Relaxed point defects in Ag2HgGeTe3Se (Cm)

Each is one defect in a periodic cell, named by the atoms that it adds and removes. Nearby atoms may have rearranged, and its site needn't be the most stable one. Unless it was free, the lattice is the bulk crystal's, which may come from another functional.

One Se vacancy (Ag12Ge6Hg6Se5Te18, charge -2), loosely relaxed in r2SCAN+rVV10:
47
Lattice="-4.332 -8.8299 6.1413 4.332 -8.8299 -6.1413 8.8896 -4.4149 6.1613" pbc="T T T"
Hg 5.849 -8.91 -4.043
Hg 2.457 -13.147 -2.952
Te 6.596 -10.962 -1.833
Te 2.17 -10.706 -1.635
Te 2.095 -6.867 -1.606
Ag 4.404 -6.451 -0.161
Ag 4.438 -11.195 -0.119
Ag 8.687 -10.839 -0.082
Ag 4.311 -15.466 0.077
Ag 0.023 -10.988 0.12
Ag -0.008 -1.514 0.222
Ag -0.037 -16.208 0.35
Te 0.264 -13.479 1.33
Te 0.327 -4.188 1.327
Te 8.922 -13.179 1.387
Te 4.793 -8.808 1.39
Se 4.309 -13.251 1.511
Te 4.749 -17.703 1.6
Se -0.002 -8.816 1.578
Se 8.791 -8.826 1.633
Se 4.399 -4.469 1.576
Ge 11.349 -13.16 2.606
Ge 2.361 -13.332 2.927
Ge -1.978 -8.818 2.934
Ge 2.414 -4.331 2.943
Ge 6.917 -17.68 3.009
Hg 6.653 -13.27 3.003
Ge 6.857 -8.792 3.026
Hg -1.959 -13.312 3.148
Hg 2.529 -8.826 3.084
Te 2.246 -15.52 4.296
Te 2.186 -11.248 4.528
Te 2.182 -6.419 4.536
Te 6.714 -15.617 4.615
Te -2.188 -10.87 4.557
Te 6.613 -10.872 4.585
Te -2.244 -6.78 4.572
Te 6.791 -19.748 4.716
Te 6.716 -6.728 4.706
Ag 4.328 -15.698 6.045
Ag -0.001 -11.131 6.245
Ag 4.355 -10.894 6.208
Ag 4.37 -6.757 6.201
Ag 8.781 -11.067 6.279
Te 4.77 -13.32 7.501
Se 4.548 -8.828 7.787
Hg 2.466 -13.22 9.197

One Te vacancy (Ag12Ge6Hg6Se6Te17, charge -2), loosely relaxed in r2SCAN+rVV10:
47
Lattice="-4.332 -8.8299 6.1413 4.332 -8.8299 -6.1413 8.8896 -4.4149 6.1613" pbc="T T T"
Se 4.336 -8.889 -4.289
Ge 2.282 -8.823 -3.152
Te 6.54 -10.975 -1.844
Te 2.139 -10.835 -1.481
Te 2.152 -6.778 -1.502
Ag 8.616 -10.863 -0.117
Ag 4.075 -15.151 -0.043
Ag 4.49 -11.284 -0.03
Ag 4.504 -6.357 -0.016
Hg 3.728 -17.666 1.348
Te 0.278 -13.235 1.384
Te 9.081 -13.175 1.4
Te 4.665 -8.825 1.382
Te 0.356 -4.447 1.375
Se 8.737 -8.846 1.574
Se 4.318 -13.273 1.681
Se -0.04 -8.818 1.66
Se 4.397 -4.382 1.719
Ge 6.674 -17.717 2.592
Ge -2.044 -8.812 2.93
Hg -2.001 -13.277 3.043
Ge 6.795 -8.822 2.951
Hg -1.916 -4.307 3.002
Ge 2.335 -13.283 3.054
Ge 2.396 -4.357 3.051
Hg 6.906 -13.369 3.174
Hg 2.504 -8.811 3.188
Te 2.188 -15.509 4.289
Te 6.59 -15.754 4.518
Te -2.36 -10.867 4.522
Te 6.538 -10.894 4.528
Te -2.372 -6.751 4.495
Te 6.696 -19.599 4.604
Te 6.579 -6.773 4.574
Te 2.137 -11.184 4.695
Te 2.147 -6.439 4.695
Ag 4.243 -15.649 6.051
Ag -0.241 -11.376 6.116
Ag 8.681 -15.264 6.202
Ag 8.694 -11.235 6.156
Ag 4.355 -10.837 6.274
Ag 4.35 -6.787 6.274
Ag 8.648 -6.394 6.326
Ag 8.714 -20.167 6.389
Te 4.762 -13.306 7.475
Se 4.634 -8.809 7.832
Hg 2.659 -13.139 9.367

One Ag vacancy (Ag11Ge6Hg6Se6Te18, charge -1), relaxed in r2SCAN+rVV10:
47
Lattice="-4.332 -8.8299 6.1413 4.332 -8.8299 -6.1413 8.8896 -4.4149 6.1613" pbc="T T T"
Se 4.221 -8.586 -4.747
Ge 2.387 -8.852 -3.253
Te 6.576 -11.125 -1.635
Te 2.112 -10.902 -1.626
Te 2.125 -6.801 -1.63
Ag 8.879 -10.853 -0.2
Ag 4.189 -15.218 -0.096
Ag 4.306 -11.232 -0.019
Ag 4.299 -6.377 -0.026
Te 0.406 -13.535 1.185
Te 9.157 -13.207 1.328
Te 4.734 -8.806 1.306
Te 4.661 -17.612 1.363
Te 0.274 -4.417 1.364
Se 4.402 -13.257 1.609
Se -0.043 -8.88 1.568
Se 8.796 -8.909 1.593
Se 4.404 -4.398 1.663
Hg 2.203 -17.62 2.831
Hg -1.797 -13.297 2.925
Ge 2.388 -13.228 2.892
Ge -2.004 -8.836 2.935
Ge 6.828 -8.795 2.921
Ge 2.4 -4.373 2.939
Ge 6.756 -17.66 2.968
Hg 2.497 -8.826 3.03
Hg 6.946 -13.223 3.064
Hg -1.916 -4.578 3.188
Te 2.223 -15.283 4.506
Te 2.144 -11.191 4.531
Te -2.216 -10.956 4.468
Te 6.559 -10.839 4.544
Te 2.181 -6.44 4.536
Te 6.606 -15.584 4.556
Te 6.623 -6.749 4.557
Te 6.969 -19.569 4.714
Te -2.432 -6.91 4.665
Ag 4.352 -15.683 6.176
Ag -0.107 -11.19 6.209
Ag 8.747 -11.233 6.155
Ag 4.302 -10.847 6.178
Ag 4.361 -6.786 6.169
Ag 8.808 -6.403 6.233
Ag 8.769 -15.482 6.28
Te 4.784 -13.265 7.488
Se 4.408 -8.814 7.783
Hg 2.638 -13.096 9.356

One Hg vacancy (Ag12Ge6Hg5Se6Te18, charge -2), relaxed in r2SCAN+rVV10:
47
Lattice="-4.332 -8.8299 6.1413 4.332 -8.8299 -6.1413 8.8896 -4.4149 6.1613" pbc="T T T"
Se 4.299 -8.84 -4.397
Te 6.598 -10.959 -1.943
Te 2.154 -10.838 -1.578
Te 2.131 -6.797 -1.565
Ag 4.548 -11.237 -0.192
Ag 4.539 -6.438 -0.206
Ag 8.597 -10.798 -0.127
Ag 4.341 -15.434 0.125
Te 9.039 -13.17 1.325
Te 4.728 -8.833 1.311
Te 0.317 -13.245 1.351
Te 0.319 -4.418 1.354
Se 4.325 -13.205 1.524
Se 4.356 -4.481 1.538
Se 8.786 -8.825 1.585
Te 4.554 -17.658 1.673
Se -0.043 -8.819 1.667
Ge 6.79 -17.647 2.918
Hg 6.706 -13.285 2.945
Ge 11.144 -13.228 2.919
Ge 6.811 -8.808 2.919
Ge 2.404 -13.279 2.987
Ge -2.036 -8.824 2.959
Ge 2.424 -4.364 2.982
Hg -1.93 -13.26 3.063
Hg -1.938 -4.387 3.054
Hg 2.619 -8.827 3.169
Te 2.271 -15.52 4.199
Te 6.6 -10.876 4.511
Te 6.639 -6.757 4.541
Te 6.674 -19.683 4.573
Te 6.637 -15.605 4.566
Te 2.171 -11.201 4.593
Te -2.194 -10.876 4.577
Te -2.192 -6.775 4.58
Te 2.186 -6.444 4.577
Ag 4.247 -15.66 6.048
Ag 8.784 -20.13 6.249
Ag 8.794 -15.248 6.198
Ag 8.73 -11.228 6.186
Ag 4.377 -10.873 6.181
Ag 4.387 -6.781 6.171
Ag 8.762 -6.383 6.228
Ag -0.018 -11.074 6.292
Te 4.769 -13.299 7.488
Se 4.482 -8.823 7.766
Hg 2.425 -13.182 9.112

One Ge vacancy (Ag12Ge5Hg6Se6Te18, charge -4), loosely relaxed in r2SCAN+rVV10:
47
Lattice="-4.332 -8.8299 6.1413 4.332 -8.8299 -6.1413 8.8896 -4.4149 6.1613" pbc="T T T"
Se 4.061 -8.829 -4.466
Hg 2.625 -13.046 -2.714
Hg 2.506 -4.474 -2.655
Te 2.213 -10.56 -1.798
Te 2.218 -7.008 -1.849
Te 6.537 -11.134 -1.656
Ag 4.295 -15.293 -0.064
Ag 4.146 -11.367 -0.087
Ag 0.132 -11.011 -0.149
Ag 4.115 -6.378 -0.034
Ag 8.601 -11.01 0.134
Te 4.733 -8.867 1.232
Te 4.715 -17.649 1.378
Te 0.271 -13.262 1.431
Se -0.042 -8.845 1.398
Te 0.326 -4.463 1.382
Te 9.262 -13.242 1.52
Se 4.387 -13.288 1.63
Se 4.433 -4.409 1.638
Se 8.76 -8.868 1.669
Hg 2.136 -17.663 2.578
Hg 2.399 -8.804 2.832
Ge 2.391 -13.287 2.945
Hg 6.959 -13.25 2.914
Ge -1.936 -8.775 2.852
Ge 6.757 -8.826 2.925
Ge 2.428 -4.363 2.942
Ge 6.819 -17.634 2.965
Te 2.173 -15.337 4.516
Te 2.219 -11.15 4.475
Te -2.24 -10.763 4.549
Te -2.262 -6.758 4.504
Te 2.242 -6.489 4.471
Te 6.559 -19.662 4.619
Te 6.639 -15.601 4.596
Te 6.617 -10.871 4.553
Te 6.591 -6.815 4.621
Ag 8.989 -11.15 5.96
Ag 4.318 -15.725 6.145
Ag -0.028 -11.218 6.125
Ag 8.751 -20.1 6.25
Ag 4.354 -10.815 6.18
Ag 4.304 -6.661 6.286
Ag 8.774 -6.432 6.3
Te 4.784 -13.269 7.482
Se 4.462 -8.802 7.811
Hg 2.62 -13.236 9.339

One Ge vacancy (Ag12Ge5Hg6Se6Te18, charge -2, atomic moments summing to 1.4 μB), relaxed in r2SCAN+rVV10:
47
Lattice="-4.332 -8.8299 6.1413 4.332 -8.8299 -6.1413 8.8896 -4.4149 6.1613" pbc="T T T"
Se 4.07 -8.85 -4.337
Hg 2.597 -13.097 -2.835
Te 2.083 -7.026 -1.848
Te 6.597 -11.154 -1.654
Te 2.125 -10.649 -1.749
Ag 4.12 -6.403 -0.157
Ag 4.222 -11.24 -0.145
Ag 4.297 -15.311 -0.018
Ag 8.624 -11.01 0.167
Te 4.704 -8.818 1.255
Te 4.742 -17.681 1.361
Te 0.335 -13.281 1.35
Te 0.36 -4.387 1.356
Se 4.372 -13.219 1.548
Se -0.036 -8.826 1.486
Te 9.258 -13.24 1.579
Se 4.429 -4.473 1.592
Se 8.749 -8.858 1.656
Hg 2.192 -17.668 2.558
Ge 2.42 -13.253 2.948
Hg 6.854 -13.228 2.85
Ge -1.971 -8.81 2.871
Hg 2.442 -8.809 2.938
Ge 6.755 -8.809 2.936
Ge 2.462 -4.399 2.945
Ge 6.813 -17.643 2.994
Hg -1.785 -13.374 3.296
Te 2.193 -15.334 4.48
Te 2.212 -11.159 4.514
Te -2.22 -10.859 4.503
Te 6.614 -10.872 4.535
Te -2.227 -6.782 4.522
Te 2.252 -6.473 4.533
Te 6.589 -15.562 4.558
Te 6.607 -6.788 4.639
Te 6.597 -19.678 4.651
Ag 8.876 -15.366 6.069
Ag -0.05 -11.243 6.148
Ag 8.913 -11.122 6.059
Ag 4.309 -15.69 6.167
Ag 4.376 -10.795 6.172
Ag 8.802 -20.192 6.281
Ag 4.337 -6.684 6.314
Ag 8.82 -6.315 6.258
Te 4.776 -13.248 7.482
Se 4.46 -8.806 7.833
Hg 2.608 -13.225 9.317

One Ge vacancy (Ag12Ge5Hg6Se6Te18, charge -3, atomic moments summing to 0.7 μB), loosely relaxed in r2SCAN+rVV10:
47
Lattice="-4.332 -8.8299 6.1413 4.332 -8.8299 -6.1413 8.8896 -4.4149 6.1613" pbc="T T T"
Se 4.144 -8.817 -4.344
Hg 2.646 -13.046 -2.807
Te 2.137 -10.601 -1.767
Te 6.54 -11.153 -1.653
Te 2.141 -7.015 -1.737
Ag 4.272 -15.292 -0.06
Ag 4.136 -11.311 -0.117
Ag 4.125 -6.39 -0.04
Ag 8.596 -11.028 0.136
Te 4.773 -8.855 1.241
Te 0.303 -13.268 1.348
Te 0.346 -4.394 1.324
Te 4.733 -17.654 1.352
Te 9.312 -13.242 1.52
Se -0.043 -8.837 1.493
Se 4.389 -13.257 1.584
Se 4.447 -4.407 1.613
Se 8.78 -8.885 1.66
Hg 2.21 -17.666 2.659
Ge 2.41 -13.27 2.918
Hg 6.965 -13.256 2.866
Ge -1.97 -8.806 2.882
Hg 2.505 -8.81 2.904
Ge 6.791 -8.834 2.946
Ge 2.445 -4.376 2.912
Ge 6.823 -17.648 2.965
Hg -1.768 -13.399 3.333
Te 2.177 -15.317 4.507
Te 2.209 -11.162 4.481
Te -2.253 -10.862 4.494
Te 6.586 -10.902 4.536
Te -2.26 -6.747 4.49
Te 2.23 -6.482 4.469
Te 6.573 -19.676 4.631
Te 6.585 -15.587 4.556
Te 6.595 -6.816 4.635
Ag 8.89 -15.349 6.045
Ag -0.066 -11.206 6.112
Ag 8.869 -11.162 6.057
Ag 4.298 -15.715 6.174
Ag 4.336 -10.804 6.198
Ag 8.764 -20.18 6.266
Ag 4.29 -6.637 6.288
Ag 8.787 -6.29 6.277
Te 4.773 -13.263 7.484
Se 4.468 -8.784 7.809
Hg 2.629 -13.245 9.342

One Ge vacancy (Ag12Ge5Hg6Se6Te18, charge -1, atomic moments summing to 0.7 μB), loosely relaxed in r2SCAN+rVV10:
47
Lattice="-4.332 -8.8299 6.1413 4.332 -8.8299 -6.1413 8.8896 -4.4149 6.1613" pbc="T T T"
Se 4.169 -8.837 -4.296
Hg 2.584 -13.09 -2.879
Te 2.08 -10.645 -1.763
Te 2.054 -7.037 -1.829
Te 6.575 -11.174 -1.633
Ag 4.161 -11.233 -0.153
Ag 4.094 -6.426 -0.142
Ag 4.275 -15.297 -0.024
Ag -0.066 -1.846 0.109
Ag 8.614 -11.014 0.165
Te 4.722 -8.825 1.25
Te 4.733 -17.67 1.343
Te 0.337 -13.293 1.321
Te 0.359 -4.366 1.329
Se 4.392 -13.208 1.532
Se -0.026 -8.83 1.516
Te 9.321 -13.23 1.574
Se 4.433 -4.47 1.563
Se 8.763 -8.871 1.658
Hg 2.245 -17.667 2.681
Ge 2.439 -13.252 2.921
Hg 6.907 -13.245 2.862
Ge -1.978 -8.816 2.865
Ge 6.77 -8.817 2.945
Ge 2.47 -4.398 2.917
Ge 6.804 -17.646 2.975
Hg 2.511 -8.817 2.981
Hg -1.772 -13.396 3.266
Te 6.565 -15.564 4.546
Te 2.181 -15.317 4.493
Te 2.203 -11.174 4.508
Te -2.23 -10.881 4.486
Te 6.608 -10.89 4.535
Te -2.231 -6.767 4.504
Te 2.24 -6.462 4.522
Te 6.599 -19.686 4.647
Te 6.613 -6.79 4.65
Ag 8.833 -15.351 6.086
Ag -0.075 -11.225 6.139
Ag 8.876 -11.138 6.092
Ag 4.294 -15.693 6.182
Ag 4.362 -10.79 6.177
Ag 8.801 -20.225 6.28
Ag 4.318 -6.655 6.307
Te 4.77 -13.244 7.475
Se 4.46 -8.785 7.82
Hg 2.625 -13.239 9.317

One interstitial Se atom (Ag12Ge6Hg6Se7Te18, charge -2), relaxed in r2SCAN+rVV10:
49
Lattice="-4.332 -8.8299 6.1413 4.332 -8.8299 -6.1413 8.8896 -4.4149 6.1613" pbc="T T T"
Se 4.425 -8.735 -4.28
Ge 2.362 -8.832 -3.112
Te 6.437 -11.304 -1.554
Te 2.128 -10.954 -1.599
Te 2.126 -6.751 -1.564
Ag 8.922 -11.339 -0.504
Ag 4.276 -6.379 0.037
Ag 4.209 -11.353 0.112
Ag 4.135 -15.459 0.291
Ag -0.179 -1.957 0.264
Se 9.023 -9.262 1.209
Te 4.846 -8.881 1.185
Te 0.034 -4.474 1.298
Te 0.338 -13.29 1.372
Te 4.684 -17.858 1.485
Te 9.131 -13.296 1.494
Se 4.42 -13.324 1.742
Se 0.348 -8.872 1.7
Se 4.176 -4.531 1.835
Ge 7.095 -8.857 2.559
Se 7.573 -6.566 2.823
Hg -2.053 -13.222 2.934
Ge 2.093 -4.505 2.928
Ge 6.83 -17.648 3.008
Ge 2.414 -13.226 3.007
Ge -1.7 -8.854 2.99
Hg 2.78 -8.662 3.014
Hg 6.946 -13.001 3.32
Hg 2.579 -17.608 3.37
Te 6.874 -19.904 4.231
Te 2.127 -11.095 4.458
Te 6.651 -15.547 4.551
Te -2.271 -10.916 4.559
Te 6.653 -10.493 4.556
Te -2.232 -6.862 4.623
Te 1.956 -6.501 4.626
Te 2.33 -15.178 4.767
Te 6.476 -5.71 4.998
Ag 4.226 -6.837 6.047
Ag 4.308 -10.855 6.083
Ag 8.812 -15.28 6.237
Ag -0.135 -11.454 6.198
Ag 8.753 -11.404 6.161
Ag 8.652 -20.099 6.278
Ag 4.58 -15.652 6.423
Te 5.63 -13.144 7.125
Hg 2.551 -12.628 7.582
Se 4.394 -8.807 7.679
Hg 6.709 -8.959 9.182

One interstitial Se atom (Ag12Ge6Hg6Se7Te18, charge -1, atomic moments summing to 0.6 μB), relaxed in r2SCAN+rVV10:
49
Lattice="-4.332 -8.8299 6.1413 4.332 -8.8299 -6.1413 8.8896 -4.4149 6.1613" pbc="T T T"
Se 4.419 -8.747 -4.317
Ge 2.385 -8.802 -3.107
Te 6.461 -11.253 -1.619
Te 2.107 -10.928 -1.591
Te 2.122 -6.736 -1.547
Ag 8.826 -11.395 -0.338
Ag 4.22 -11.468 0.029
Ag 4.279 -6.509 0.089
Ag 4.217 -15.36 0.185
Te 4.799 -8.998 1.196
Se 9.003 -9.285 1.266
Te 0.209 -4.505 1.261
Te 0.328 -13.331 1.357
Te 9.126 -13.397 1.536
Se 0.263 -8.898 1.708
Se 4.33 -4.472 1.677
Se 4.436 -13.325 1.774
Ge 7.053 -8.877 2.569
Se 7.471 -6.553 2.782
Ge -1.787 -8.834 2.947
Ge 2.291 -4.432 2.878
Ge 6.825 -17.574 2.954
Hg -1.993 -13.2 2.984
Ge 2.404 -13.248 2.991
Hg -1.992 -4.442 3.002
Hg 2.774 -8.728 3.081
Hg 2.62 -17.568 3.266
Hg 6.997 -12.955 3.377
Te 6.758 -19.727 4.363
Te 6.626 -15.518 4.542
Te 2.072 -11.146 4.504
Te -2.401 -10.869 4.515
Te 6.606 -10.469 4.612
Te -2.193 -6.802 4.555
Te 2.061 -6.451 4.555
Te 2.293 -15.204 4.741
Te 6.465 -5.724 5.002
Ag 8.71 -11.455 6.143
Ag -0.256 -11.373 6.124
Ag 4.216 -10.863 6.098
Ag 4.256 -6.94 6.054
Ag 8.741 -20.159 6.184
Ag 8.775 -15.305 6.244
Ag 4.519 -15.757 6.353
Ag 8.641 -6.432 6.474
Te 5.477 -13.187 7.089
Te 0.381 -8.963 7.526
Se 4.45 -8.863 7.725
Hg 2.718 -12.46 8.072

One interstitial Te atom (Ag12Ge6Hg6Se6Te19, charge -2), relaxed in r2SCAN+rVV10:
49
Lattice="-4.332 -8.8299 6.1413 4.332 -8.8299 -6.1413 8.8896 -4.4149 6.1613" pbc="T T T"
Se 4.371 -8.641 -4.447
Ge 2.383 -8.766 -3.128
Te 2.076 -10.89 -1.657
Te 6.29 -11.26 -1.501
Te 2.167 -6.715 -1.53
Ag 8.784 -10.827 -0.638
Ag 4.167 -15.05 -0.012
Ag -0.071 -10.707 0.118
Ag 4.248 -6.325 0.223
Ag -0.049 -1.878 0.198
Ag 4.04 -11.068 0.25
Ag 8.334 -15.24 0.64
Se 8.997 -8.959 1.108
Te 0.294 -13.262 1.234
Te 4.59 -17.491 1.389
Te 9.296 -12.842 1.388
Te 4.811 -8.717 1.439
Te 0.229 -4.48 1.378
Se 4.13 -4.152 1.595
Se 4.333 -13.169 1.744
Se 0.173 -8.731 1.76
Ge -1.926 -8.793 2.847
Ge 2.3 -13.26 2.946
Ge 7.188 -8.578 2.903
Ge 6.687 -17.838 3.02
Ge 2.244 -4.453 2.99
Hg 2.467 -17.733 3.197
Hg 7.139 -13.323 3.167
Hg 2.816 -8.938 3.329
Te 6.632 -20.197 4.03
Te 5.592 -5.551 4.003
Te -2.523 -10.937 4.26
Te 6.615 -10.879 4.358
Te 6.729 -15.701 4.52
Te 2.121 -15.271 4.618
Te 1.872 -11.254 4.623
Te -2.311 -6.83 4.561
Te 2.176 -6.493 4.682
Te 6.52 -7.582 5.563
Ag 4.234 -10.571 5.813
Ag 8.464 -20.059 6.029
Ag 4.463 -15.51 6
Ag 8.673 -11.316 6.099
Ag -0.587 -10.909 6.183
Te 5.216 -12.976 7.073
Se 4.262 -8.807 7.752
Hg 3.351 -14.503 8.433
Hg 6.775 -17.846 8.862
Hg 6.764 -8.913 9.131

One interstitial Ag atom (Ag13Ge6Hg6Se6Te18, charge +1), relaxed in r2SCAN+rVV10:
49
Lattice="-4.332 -8.8299 6.1413 4.332 -8.8299 -6.1413 8.8896 -4.4149 6.1613" pbc="T T T"
Se 4.381 -8.809 -4.486
Ge 2.405 -8.807 -3.184
Te 6.388 -11.173 -1.632
Te 2.086 -10.871 -1.621
Te 2.111 -6.756 -1.598
Ag 4.197 -15.315 0.039
Ag 8.587 -10.919 -0.004
Ag 4.182 -11.194 0.076
Ag 4.22 -6.341 0.067
Te 0.183 -4.429 1.183
Te 0.366 -13.251 1.275
Te 4.747 -8.782 1.292
Te 9.149 -13.271 1.41
Se 4.378 -13.263 1.595
Se 8.836 -8.883 1.575
Se 0.112 -8.813 1.59
Se 4.289 -4.407 1.766
Ge 2.181 -4.389 2.846
Ge 6.821 -17.636 2.888
Ge 2.415 -13.227 2.933
Ge -1.854 -8.82 2.904
Ge 6.846 -8.848 2.863
Hg -1.808 -13.252 3.034
Hg 6.816 -13.251 3.041
Hg -1.917 -4.382 3.021
Hg 2.595 -17.593 3.123
Hg 2.605 -8.834 3.084
Te 6.617 -19.692 4.536
Te 6.594 -15.628 4.54
Te 2.141 -11.192 4.543
Te -2.181 -10.874 4.493
Te 6.526 -10.865 4.49
Te -2.228 -6.769 4.483
Te 6.658 -6.799 4.525
Te 2.102 -6.435 4.516
Te 2.149 -15.241 4.573
Ag 4.647 -4.467 4.554
Ag 4.321 -15.697 6.127
Ag 8.68 -11.303 6.073
Ag 4.304 -6.829 6.144
Ag 8.762 -20.092 6.175
Ag 8.733 -15.252 6.181
Ag -0.108 -11.306 6.203
Ag 4.294 -10.914 6.159
Ag 8.808 -6.347 6.163
Te 4.996 -13.291 7.398
Te 0.391 -8.872 7.458
Se 4.462 -8.861 7.71
Hg 3.088 -13.226 9.381

One interstitial Hg atom (Ag12Ge6Hg7Se6Te18, charge +2), loosely relaxed in r2SCAN+rVV10:
49
Lattice="-4.332 -8.8299 6.1413 4.332 -8.8299 -6.1413 8.8896 -4.4149 6.1613" pbc="T T T"
Se 4.325 -8.669 -4.595
Ge 2.337 -8.844 -3.289
Te 6.42 -11.115 -1.671
Te 2.099 -10.86 -1.657
Te 2.041 -6.801 -1.702
Ag 4.246 -15.146 -0.037
Ag 4.212 -11.218 -0.009
Ag 4.15 -6.505 -0.011
Ag 8.395 -11.118 0.2
Ag 0.196 -1.947 0.151
Te 9.185 -13.502 1.219
Te 0.43 -13.288 1.19
Te 0.093 -4.465 1.237
Te 4.619 -17.529 1.324
Te 4.787 -8.82 1.302
Se 4.009 -4.264 1.364
Se 4.441 -13.194 1.605
Se 8.866 -8.989 1.585
Se 0.205 -8.87 1.555
Ge 6.704 -17.564 2.893
Hg -1.71 -13.348 2.948
Ge 2.451 -13.212 2.889
Hg 7.001 -13.241 2.925
Ge 6.882 -8.988 2.88
Ge -1.738 -8.889 2.894
Ge 2.112 -4.334 2.881
Hg 5.523 -5.397 2.987
Hg 2.406 -17.524 3.058
Hg 2.605 -8.841 3.062
Te -2.12 -10.973 4.429
Te -2.19 -6.817 4.439
Te 6.319 -19.592 4.541
Te 6.598 -15.543 4.507
Te 2.375 -11.195 4.55
Te 6.535 -10.981 4.5
Te 2.145 -6.408 4.46
Te 2.115 -15.185 4.575
Te 6.883 -6.989 4.616
Ag 8.667 -20.05 5.903
Ag 4.284 -16.018 5.939
Ag 4.4 -7.025 5.861
Ag 0.097 -10.944 5.961
Ag 8.754 -15.3 6.139
Ag 8.7 -11.337 6.084
Ag 4.438 -11.132 6.385
Te 5.095 -13.594 7.415
Se 4.339 -8.896 7.688
Hg 6.756 -8.787 9.14
Hg 3.635 -12.282 9.23

One interstitial Ge atom (Ag12Ge7Hg6Se6Te18, charge +2), loosely relaxed in r2SCAN+rVV10:
49
Lattice="-4.332 -8.8299 6.1413 4.332 -8.8299 -6.1413 8.8896 -4.4149 6.1613" pbc="T T T"
Se 4.36 -8.782 -4.523
Ge 2.398 -8.839 -3.201
Te 6.339 -11.172 -1.73
Te 2.029 -6.772 -1.665
Te 2.094 -10.899 -1.628
Ag 4.177 -6.358 -0.087
Ag 4.418 -15.321 0.043
Ag 8.425 -11.016 0.024
Ag 4.207 -11.193 0.074
Te 0.058 -4.505 1.1
Te 0.363 -13.329 1.238
Te 4.718 -8.758 1.236
Te 9.065 -13.288 1.484
Se 4.373 -13.256 1.591
Se 8.787 -8.955 1.567
Se 0.132 -8.829 1.608
Se 4.208 -4.493 1.706
Ge 2.052 -4.367 2.733
Ge 6.785 -8.853 2.824
Ge 6.804 -17.595 2.916
Ge 2.388 -13.244 2.911
Ge -1.82 -8.858 2.947
Hg -1.837 -13.259 2.963
Hg 2.606 -8.897 3.05
Hg -1.98 -4.432 3.043
Hg 2.585 -17.561 3.072
Hg 6.7 -13.222 3.109
Te 6.699 -6.69 4.412
Ge 4.638 -4.703 4.45
Te 2.118 -11.214 4.535
Te -2.211 -10.938 4.497
Te 6.449 -10.811 4.514
Te 2.294 -6.389 4.476
Te 6.505 -19.586 4.616
Te 6.643 -15.611 4.574
Te 2.178 -15.244 4.575
Te -2.084 -6.812 4.552
Ag 8.785 -20.151 6.011
Ag 8.609 -11.439 6.008
Ag 4.352 -15.776 6.114
Ag 8.794 -15.296 6.226
Ag -0.114 -11.321 6.193
Ag 4.24 -11.051 6.2
Ag 8.799 -6.374 6.2
Ag 4.566 -6.899 6.324
Te 5.076 -13.386 7.384
Te 0.416 -8.9 7.451
Se 4.446 -9.001 7.768
Hg 3.248 -12.887 9.342

One interstitial Ge atom (Ag12Ge7Hg6Se6Te18, charge +1, atomic moments summing to 0.6 μB), relaxed in r2SCAN+rVV10:
49
Lattice="-4.332 -8.8299 6.1413 4.332 -8.8299 -6.1413 8.8896 -4.4149 6.1613" pbc="T T T"
Se 4.355 -8.807 -4.514
Ge 2.38 -8.828 -3.211
Te 6.375 -11.204 -1.717
Te 2.065 -10.903 -1.665
Te 2.064 -6.779 -1.637
Ag 4.353 -15.337 -0.009
Ag 4.186 -11.226 0.001
Ag 8.517 -10.965 -0.036
Ag 4.199 -6.4 -0.026
Te 0.101 -4.44 1.111
Te 4.739 -8.834 1.237
Te 0.32 -13.307 1.254
Se 4.341 -13.275 1.545
Te 9.063 -13.228 1.48
Se 8.775 -8.935 1.569
Se 0.154 -8.849 1.62
Se 4.272 -4.494 1.72
Ge 2.114 -4.43 2.764
Ge 6.786 -17.573 2.891
Ge 2.378 -13.259 2.895
Ge -1.827 -8.868 2.903
Ge 6.786 -8.931 2.865
Hg -1.898 -13.266 2.97
Hg -1.968 -4.432 3.006
Hg 2.596 -17.606 3.08
Hg 6.663 -13.276 3.122
Hg 2.653 -8.881 3.085
Te 6.646 -6.767 4.392
Te 2.162 -15.272 4.549
Te 2.102 -11.23 4.52
Te -2.211 -10.917 4.496
Te 6.521 -10.902 4.525
Te -2.13 -6.813 4.497
Te 2.296 -6.433 4.518
Ge 4.767 -4.575 4.451
Te 6.552 -19.519 4.596
Te 6.589 -15.626 4.578
Ag 8.79 -20.141 6.063
Ag 8.675 -11.366 6.102
Ag 4.257 -10.971 6.127
Ag 8.732 -6.327 6.125
Ag 4.304 -15.715 6.163
Ag 8.759 -15.276 6.196
Ag -0.136 -11.342 6.202
Ag 4.544 -6.83 6.296
Te 5.022 -13.323 7.427
Te 0.399 -8.897 7.424
Se 4.425 -8.948 7.732
Hg 3.274 -13.007 9.542

Se in place of one Ag atom (Ag11Ge6Hg6Se7Te18, charge +1), loosely relaxed in r2SCAN+rVV10:
48
Lattice="-4.332 -8.8299 6.1413 4.332 -8.8299 -6.1413 8.8896 -4.4149 6.1613" pbc="T T T"
Se 4.327 -8.819 -4.289
Ge 2.244 -8.923 -3.102
Hg 2.117 -4.419 -2.763
Te 2.169 -11.077 -1.66
Te 6.502 -11.198 -1.624
Te 2.03 -6.884 -1.468
Ag 3.999 -15.218 -0.242
Ag 8.662 -10.869 0.008
Ag 4.244 -11.264 0.097
Ag 4.229 -6.398 0.071
Te 0.464 -4.244 1.161
Te 9.19 -13.279 1.292
Te 4.782 -8.832 1.293
Se 0.046 -8.881 1.53
Se 4.435 -13.384 1.555
Te 0.135 -13.159 1.601
Se 8.825 -8.834 1.608
Se 4.502 -4.388 1.654
Ge 6.957 -17.585 2.81
Ge -1.942 -8.834 2.814
Ge 2.512 -13.329 2.909
Ge 6.846 -8.807 2.931
Hg -1.629 -4.646 2.929
Ge 2.475 -4.392 2.869
Hg 2.57 -8.845 3.024
Hg 7.043 -13.208 3.08
Hg 2.982 -17.718 3.188
Te 6.593 -19.626 4.441
Te -2.498 -6.82 4.369
Te 2.074 -6.453 4.442
Te 6.609 -15.602 4.484
Te 2.109 -15.368 4.476
Te 2.166 -11.255 4.455
Te 6.557 -10.862 4.517
Te 6.561 -6.744 4.535
Te -2.188 -10.744 4.605
Ag 4.292 -15.728 6.042
Ag 8.799 -15.34 6.067
Ag 4.208 -6.803 6.057
Ag 8.701 -6.153 6.122
Ag -0.022 -11.199 6.205
Ag 4.281 -10.862 6.155
Ag 8.621 -11.14 6.286
Se 8.252 -19.939 6.806
Te 4.878 -13.32 7.338
Te 0.559 -8.742 7.335
Se 4.588 -8.792 7.662
Hg 2.844 -13.24 9.236
